Relaxed surfaces of NbTcB3 (Cmcm)

Miller indices refer to the conventional cell with roughly a = 3.2 Å, b = 19.5 Å, c = 3.0 Å. A slab's termination, or an adsorbate's site, needn't be the most stable one. Unless it was free, the lattice is the bulk crystal's, which may come from another functional.

A (170) slab (30 B, 10 Nb and 10 Tc atoms), relaxed in r2SCAN:
50
Lattice="3.0224 0 0 0 15.0634 0 0 0 24.1129" pbc="T T F"
B 0.756 12.376 7.46
B 0.756 5.835 7.568
B 2.267 1.52 7.661
B 2.267 5.188 7.811
B 2.267 11.74 7.849
Tc 0.756 10.167 7.921
Nb 0.756 3.379 7.99
Nb 2.267 14.138 7.968
B 0.756 0.903 8.052
Tc 2.267 7.437 8.125
B 0.756 8.325 9.528
B 2.267 3.983 9.692
Tc 0.756 12.372 9.697
B 0.756 14.707 9.707
Nb 2.267 1.541 10.033
Nb 0.756 5.834 9.975
Tc 2.267 9.916 10.077
B 2.267 7.695 10.286
B 0.756 3.403 10.357
B 2.267 14.047 10.423
B 0.756 10.959 11.578
B 2.267 6.566 11.705
B 0.756 2.234 11.812
Tc 0.756 15.06 11.915
Nb 0.756 8.454 12.016
Nb 2.267 4.114 12.097
Tc 2.267 12.572 12.198
B 2.267 10.334 12.301
B 0.756 6.002 12.408
B 2.267 1.609 12.535
B 0.756 13.584 13.69
B 0.756 4.873 13.827
B 2.267 9.164 13.756
Tc 0.756 2.651 14.036
Nb 2.267 6.734 14.138
Nb 0.756 11.027 14.08
Tc 2.267 0.195 14.416
B 0.756 8.585 14.421
B 2.267 12.925 14.406
B 2.267 4.243 14.585
Tc 0.756 5.131 15.988
Nb 2.267 9.188 16.123
B 2.267 11.665 16.061
Nb 0.756 13.494 16.145
Tc 2.267 2.401 16.192
B 0.756 0.828 16.264
B 0.756 7.38 16.302
B 2.267 6.732 16.545
B 0.756 11.048 16.452
B 2.267 0.192 16.653
